Relaxed surfaces of PuPd8 (I4/mmm)

Miller indices refer to the conventional cell with roughly a = 8.5 Å, c = 4.1 Å. A slab's termination, or an adsorbate's site, needn't be the most stable one. Unless it was free, the lattice is the bulk crystal's, which may come from another functional.

A (301) slab (80 Pd and 10 Pu atoms), relaxed in r2SCAN:
90
Lattice="8.5089 0 0 0.2143 14.6612 0 0 0 24.5174" pbc="T T F"
Pd 4.377 0.85 7.64
Pd 2.958 3.31 7.635
Pu 5.868 3.32 7.551
Pd 0.229 8.18 7.64
Pd 7.32 10.64 7.635
Pu 1.721 10.651 7.551
Pd 1.518 0.834 7.664
Pd 7.189 0.834 7.697
Pd 0.152 3.29 7.699
Pd 1.581 5.729 7.732
Pd 4.43 5.721 7.707
Pd 7.284 5.755 7.69
Pd 3.042 8.164 7.697
Pd 5.879 8.164 7.664
Pd 4.514 10.621 7.699
Pd 0.283 13.052 7.707
Pd 3.137 13.086 7.69
Pd 5.943 13.06 7.732
Pu 2.909 1.646 9.926
Pd 5.769 1.65 9.949
Pd 4.378 4.09 9.944
Pd 7.184 4.092 9.941
Pd 1.621 8.981 9.949
Pu 7.271 8.977 9.926
Pd 0.231 11.421 9.944
Pd 3.037 11.423 9.941
Pd 0.046 1.673 9.95
Pd 1.519 4.096 9.981
Pd 0.143 6.523 9.972
Pd 2.964 6.513 9.978
Pd 5.826 6.507 9.956
Pd 4.408 9.004 9.95
Pd 5.881 11.427 9.981
Pd 1.678 13.837 9.956
Pd 7.326 13.843 9.978
Pd 4.505 13.853 9.972
Pd 5.65 0.017 12.239
Pd 2.909 4.866 12.246
Pd 1.503 7.347 12.239
Pd 7.27 12.197 12.246
Pu 0 0 12.259
Pd 1.453 2.464 12.272
Pd 4.296 2.453 12.257
Pd 7.122 2.46 12.263
Pd 5.749 4.871 12.254
Pd 8.574 4.878 12.261
Pu 4.362 7.331 12.259
Pd 7.221 7.314 12.279
Pd 0.149 9.783 12.257
Pd 2.974 9.791 12.263
Pd 5.814 9.795 12.272
Pd 1.602 12.201 12.254
Pd 4.427 12.209 12.261
Pd 3.073 14.644 12.279
Pd 1.397 0.818 14.539
Pd 4.219 0.808 14.545
Pd 2.843 3.235 14.537
Pd 5.759 8.148 14.539
Pd 8.58 8.139 14.545
Pd 7.204 10.565 14.537
Pd 7.045 0.824 14.561
Pd 5.686 3.239 14.576
Pd 8.492 3.24 14.573
Pu 1.452 5.685 14.591
Pd 4.316 5.657 14.567
Pd 7.102 5.68 14.569
Pd 2.898 8.155 14.561
Pd 1.539 10.569 14.576
Pd 4.345 10.571 14.573
Pd 2.955 13.011 14.569
Pu 5.814 13.015 14.591
Pd 8.677 12.988 14.567
Pd 2.78 1.601 16.786
Pd 5.586 1.575 16.827
Pd 8.441 1.609 16.81
Pd 4.21 4.04 16.819
Pd 5.681 6.497 16.82
Pd 1.439 8.906 16.827
Pd 4.293 8.94 16.81
Pd 7.142 8.932 16.786
Pd 8.571 11.371 16.819
Pd 1.534 13.827 16.82
Pd 1.403 4.021 16.883
Pd 2.844 6.497 16.854
Pd 8.494 6.481 16.877
Pd 5.765 11.352 16.883
Pd 4.347 13.812 16.877
Pd 7.205 13.827 16.854
Pu 7.003 4.01 16.966
Pu 2.855 11.341 16.966

A (110) slab (16 Pd and 2 Pu atoms), relaxed in r2SCAN:
18
Lattice="4.0613 0 0 2.0307 5.9405 0 0 0 25.2375" pbc="T T F"
Pd 2.031 0 7.634
Pd 4.061 1.994 7.697
Pd 2.031 3.946 7.697
Pu 0 0 9.609
Pd 2.031 2.012 9.656
Pd 4.061 3.928 9.656
Pd 4.061 1.983 11.637
Pd 2.031 3.958 11.637
Pd 2.031 0 11.652
Pd 0 0 13.586
Pd 2.031 1.983 13.601
Pd 4.061 3.958 13.601
Pu 2.031 0 15.628
Pd 4.061 2.012 15.581
Pd 2.031 3.928 15.581
Pd 2.031 1.994 17.54
Pd 4.061 3.946 17.54
Pd 0 0 17.603

A (211) slab (64 Pd and 8 Pu atoms), relaxed in r2SCAN:
72
Lattice="8.5089 0 0 2.9077 12.2733 0 0 0 25.3553" pbc="T T F"
Pd 1.344 1.547 7.825
Pd 4.203 1.545 7.771
Pd 7.056 1.538 7.752
Pd 2.798 7.683 7.825
Pd 5.657 7.681 7.771
Pd 8.51 7.675 7.752
Pu 7.094 5.441 8.435
Pu 8.548 11.578 8.435
Pd 4.187 5.435 8.54
Pd 5.641 11.571 8.54
Pd 1.386 5.465 8.618
Pd 2.84 11.602 8.618
Pd 2.751 3.225 9.446
Pd 5.638 3.215 9.409
Pd 8.44 3.241 9.448
Pd 4.205 9.361 9.446
Pd 7.092 9.351 9.409
Pd 9.894 9.377 9.448
Pd 1.288 0.983 10.44
Pd 4.166 0.973 10.4
Pd 6.966 0.955 10.41
Pd 2.742 7.12 10.44
Pd 5.62 7.11 10.4
Pd 8.42 7.092 10.41
Pd 1.283 4.832 11.298
Pu 4.149 4.827 11.273
Pd 7.008 4.812 11.289
Pd 8.462 10.948 11.289
Pd 2.737 10.968 11.298
Pu 5.603 10.964 11.273
Pd 2.696 2.545 12.213
Pd 5.539 2.561 12.22
Pd 8.353 2.559 12.242
Pd 4.15 8.682 12.213
Pd 6.993 8.698 12.22
Pd 9.807 8.695 12.242
Pd 1.237 0.316 13.142
Pd 4.089 0.303 13.113
Pd 6.903 0.3 13.135
Pd 5.543 6.439 13.113
Pd 8.356 6.437 13.135
Pd 2.691 6.453 13.142
Pu 1.238 4.171 14.082
Pd 4.104 4.167 14.058
Pd 6.888 4.186 14.066
Pu 2.692 10.307 14.082
Pd 5.557 10.303 14.058
Pd 8.342 10.323 14.066
Pd 2.645 1.878 14.915
Pd 5.475 1.906 14.945
Pd 4.099 8.015 14.915
Pd 6.929 8.043 14.945
Pd 8.276 1.888 14.956
Pd 9.73 8.025 14.956
Pd 2.636 5.773 15.91
Pd 5.455 5.757 15.907
Pd 8.257 5.783 15.946
Pd 4.09 11.91 15.91
Pd 6.909 11.894 15.907
Pd 9.711 11.92 15.946
Pd 4.001 3.533 16.738
Pd 5.454 9.669 16.738
Pd 1.2 3.564 16.815
Pd 2.653 9.7 16.815
Pu 6.802 3.557 16.92
Pu 8.256 9.693 16.92
Pd 2.589 1.315 17.531
Pd 4.043 7.451 17.531
Pd 5.386 1.323 17.603
Pd 8.238 1.317 17.584
Pd 6.84 7.46 17.603
Pd 9.692 7.454 17.584

A (101) slab (48 Pd and 6 Pu atoms), relaxed in r2SCAN:
54
Lattice="6.2779 0 0 1.3137 12.5444 0 0 0 25.005" pbc="T T F"
Pd 5.612 1.317 7.741
Pd 6.269 7.589 7.741
Pd 3.706 3.349 7.78
Pd 1.871 5.474 7.752
Pd 4.362 9.622 7.78
Pd 2.528 11.746 7.752
Pu 5.603 5.088 8.702
Pu 6.26 11.36 8.702
Pd 3.077 0.881 8.878
Pd 1.18 2.989 8.868
Pd 3.734 7.153 8.878
Pd 1.837 9.261 8.868
Pd 0.551 0.522 10.095
Pd 4.971 2.592 10.091
Pd 3.056 4.709 10.093
Pd 1.208 6.794 10.095
Pd 5.628 8.864 10.091
Pd 3.713 10.982 10.093
Pd 4.318 0.137 11.277
Pd 2.428 2.205 11.302
Pd 0.579 4.316 11.281
Pd 4.975 6.409 11.277
Pd 3.085 8.478 11.302
Pd 1.236 10.588 11.281
Pd 6.185 1.816 12.5
Pu 4.307 3.918 12.503
Pd 2.43 6.02 12.505
Pd 6.842 8.088 12.5
Pu 4.964 10.19 12.503
Pd 3.087 12.292 12.505
Pd 3.64 1.426 13.728
Pd 1.758 3.519 13.724
Pd 6.187 5.63 13.703
Pd 4.296 7.698 13.728
Pd 2.415 9.791 13.724
Pd 6.844 11.902 13.703
Pd 1.129 1.041 14.91
Pd 5.559 3.126 14.912
Pd 3.644 5.243 14.914
Pd 1.786 7.313 14.91
Pd 6.216 9.398 14.912
Pd 4.301 11.515 14.914
Pd 4.881 0.682 16.127
Pd 1.157 4.847 16.137
Pd 5.538 6.954 16.127
Pd 1.813 11.119 16.137
Pu 3.012 2.747 16.303
Pu 3.669 9.02 16.303
Pd 4.909 4.486 17.225
Pd 5.566 10.758 17.225
Pd 2.346 0.246 17.264
Pd 0.466 2.362 17.253
Pd 3.003 6.519 17.264
Pd 1.122 8.634 17.253
